Relaxed structures: Fm-3m Na2O(110) on I-42d ZnSiAs2(110)

2 cells of Na2O(110) on 1 of ZnSiAs2(110), with [1-12] along [1-11]; the film is strained by +2.4% and −0.2% in the plane and −0.8% along its normal. The learned potential PET-MAD placed the film on the substrate, for up to three pairs of terminations. DFT then relaxed up to 6 Å on each side of the interface, with the rest of the substrate held and the rest of the film rigid, and the same atoms of each slab alone.

The interface (24 As, 40 Na, 20 O, 12 Si and 12 Zn atoms), relaxed in r2SCAN+rVV10:
108
Lattice="6.734 0 0 -2.0907 6.4012 0 0 0 56" pbc="T T F"
As 1.37 3.942 7.321
As 5.725 0.596 7.626
Zn -0.705 3.013 8.12
Si 1.563 6.024 8.143
As 2.271 0.794 9.617
Zn 2.264 3.272 9.565
Si -2.055 6.389 9.653
As 4.592 4.024 9.758
As 5.685 0.818 11.611
Zn 3.385 0.008 11.675
Si 5.686 3.183 11.672
As 1.19 3.961 11.688
Zn 0 0 13.635
Si 2.322 3.201 13.635
As 4.556 3.96 13.585
As 2.293 0.841 13.684
Si 3.367 0 15.612
Zn -1.045 3.201 15.612
As 1.248 4.041 15.562
As 5.602 0.76 15.662
As 2.235 0.76 17.539
Si 0 0 17.589
Zn 2.322 3.201 17.589
As 4.615 4.041 17.639
As 5.66 0.841 19.516
Zn 3.367 0 19.566
Si -1.045 3.201 19.566
As 1.189 3.96 19.616
Zn 0 0 21.543
Si 2.322 3.201 21.543
As 4.556 3.96 21.493
As 2.293 0.841 21.593
Si 3.367 0 23.52
Zn -1.045 3.201 23.52
As 1.248 4.041 23.47
As 5.602 0.76 23.569
As 2.213 0.786 25.396
As 4.599 4.032 25.5
Si 4.641 6.391 25.509
Zn 2.295 3.227 25.555
Zn 1.293 6.39 27.318
Si -1.018 3.173 27.377
As 5.678 0.806 27.48
As 1.189 3.974 27.636
As 2.394 0.796 29.333
As 4.551 3.893 29.253
Si 2.361 3.058 29.537
Zn -1.911 6.316 29.537
Na 2.212 5.901 30.721
Na -0.387 2.443 30.827
O 1.906 3.519 31.09
O 6.361 0.21 31.529
Na 4.148 4.339 31.823
Na 1.759 1.04 31.862
Na 0.815 4.285 33.157
Na 5.234 0.998 33.319
O 5.292 3.444 33.513
O 2.943 0.245 33.575
Na -1.333 5.795 33.605
Na 3.174 2.534 33.66
Na -0.299 2.636 35.328
O 6.349 0.221 35.401
O 1.957 3.419 35.35
Na 1.992 5.803 35.36
Na 1.856 1.023 35.468
Na 4.205 4.246 35.456
O 2.995 0.216 37.323
Na 5.257 1.02 37.325
Na 3.059 2.614 37.325
O 5.317 3.417 37.323
Na 0.845 4.221 37.325
Na -1.353 5.814 37.325
O 6.362 0.216 39.239
Na 1.89 1.02 39.241
Na -0.307 2.614 39.241
O 1.95 3.417 39.239
Na 4.212 4.221 39.241
Na 2.014 5.814 39.241
O 2.995 0.216 41.155
Na 5.257 1.02 41.157
Na 3.059 2.614 41.157
O 5.317 3.417 41.155
Na 0.845 4.221 41.157
Na -1.353 5.814 41.157
O 6.362 0.216 43.071
Na 1.89 1.02 43.073
Na -0.307 2.614 43.073
O 1.95 3.417 43.071
Na 4.212 4.221 43.073
Na 2.014 5.814 43.073
O 2.998 0.217 44.958
Na 5.258 1.022 44.977
Na 3.066 2.609 44.975
O 5.319 3.417 44.958
Na 0.845 4.223 44.977
Na -1.347 5.81 44.975
Na 1.887 1.023 46.87
Na -0.304 2.613 46.87
Na 4.209 4.224 46.87
Na 2.017 5.814 46.87
O 6.365 0.216 46.952
O 1.953 3.417 46.952
O 2.999 0.219 48.679
O 5.321 3.42 48.679
Na 5.182 1.082 48.826
Na 3.149 2.551 48.822
Na 0.77 4.283 48.826
Na -1.264 5.752 48.822

The strained slab of Fm-3m Na2O(110) alone (40 Na and 20 O atoms), relaxed in r2SCAN+rVV10:
60
Lattice="6.734 0 0 -2.0907 6.4012 0 0 0 30.72" pbc="T T F"
Na 1.887 1.032 6.734
Na -0.145 2.502 6.739
Na 4.211 4.234 6.734
Na 2.178 5.703 6.741
O 6.439 0.171 6.882
O 2.027 3.371 6.882
O 3.069 0.169 8.603
O 5.39 3.37 8.603
Na 5.325 0.976 8.688
Na 3.138 2.563 8.689
Na 0.911 4.178 8.686
Na -1.274 5.764 8.689
O 6.435 0.171 10.6
Na 1.957 0.977 10.582
Na -0.234 2.564 10.581
O 2.022 3.372 10.601
Na 4.279 4.177 10.582
Na 2.088 5.765 10.58
O 3.066 0.168 12.483
Na 5.328 0.972 12.486
Na 3.13 2.566 12.485
O 5.387 3.369 12.483
Na 0.916 4.173 12.486
Na -1.282 5.766 12.485
O 6.433 0.168 14.399
Na 1.961 0.972 14.402
Na -0.237 2.566 14.401
O 2.02 3.369 14.399
Na 4.282 4.173 14.402
Na 2.085 5.766 14.401
O 3.066 0.168 16.315
Na 5.328 0.972 16.318
Na 3.13 2.566 16.317
O 5.387 3.369 16.315
Na 0.916 4.173 16.318
Na -1.282 5.766 16.317
O 6.433 0.168 18.231
Na 1.961 0.972 18.234
Na -0.237 2.566 18.233
O 2.02 3.369 18.231
Na 4.282 4.173 18.234
Na 2.085 5.766 18.233
O 3.068 0.169 20.118
Na 5.328 0.974 20.137
Na 3.136 2.561 20.136
O 5.39 3.369 20.118
Na 0.916 4.175 20.137
Na -1.276 5.762 20.136
Na 1.958 0.976 22.03
Na -0.234 2.566 22.03
Na 4.279 4.176 22.03
Na 2.088 5.766 22.03
O 6.436 0.169 22.113
O 2.023 3.369 22.113
O 3.07 0.171 23.84
O 5.392 3.372 23.84
Na 5.253 1.034 23.986
Na 3.22 2.503 23.982
Na 0.841 4.235 23.986
Na -1.193 5.704 23.982
